Relaxed crystal structures

Zr6CoAs2 (P-62m), relaxed in r2SCAN:
{"group": "P-62m", "cell": {"a": 7.508, "c": 3.568}, "sites": [["Zr", "3f", 0.4137, 0, 0], ["Zr", "3g", 0.7538, 0, 0.5], ["Co", "1a", 0, 0, 0], ["As", "2d", "1/3", "2/3", 0.5]]}
